Relaxed surfaces of Sc2SeSCl2 (P2/c)

Miller indices refer to the conventional cell with roughly a = 6.4 Å, b = 7.5 Å, c = 6.4 Å, beta = 109.6°. A slab's termination, or an adsorbate's site, needn't be the most stable one. Unless it was free, the lattice is the bulk crystal's, which may come from another functional.

A (010) slab (8 Cl, 4 S, 8 Sc and 4 Se atoms), relaxed in r2SCAN+D4:
24
Lattice="6.4044 0 0 -2.1076 6.0526 0 0 0 27.8482" pbc="T T F"
Cl 3.749 3.026 7.443
Cl 1.601 0 7.462
Sc 2.632 1.554 9.136
Sc -1.537 4.499 9.136
Se 4.803 0 9.316
S 0.547 3.026 9.454
S 3.749 3.026 10.939
Se 1.601 0 11.075
Sc 5.833 1.554 11.255
Sc 1.666 4.499 11.255
Cl 4.803 0 12.923
Cl 0.547 3.026 12.947
Cl 1.601 0 14.926
Cl 3.749 3.026 14.901
Sc 2.631 1.554 16.594
Sc -1.537 4.499 16.594
Se 4.803 0 16.773
S 0.547 3.026 16.909
S 3.749 3.026 18.394
Se 1.601 0 18.532
Sc 5.834 1.554 18.712
Sc 1.665 4.499 18.712
Cl 4.803 0 20.386
Cl 0.547 3.026 20.405
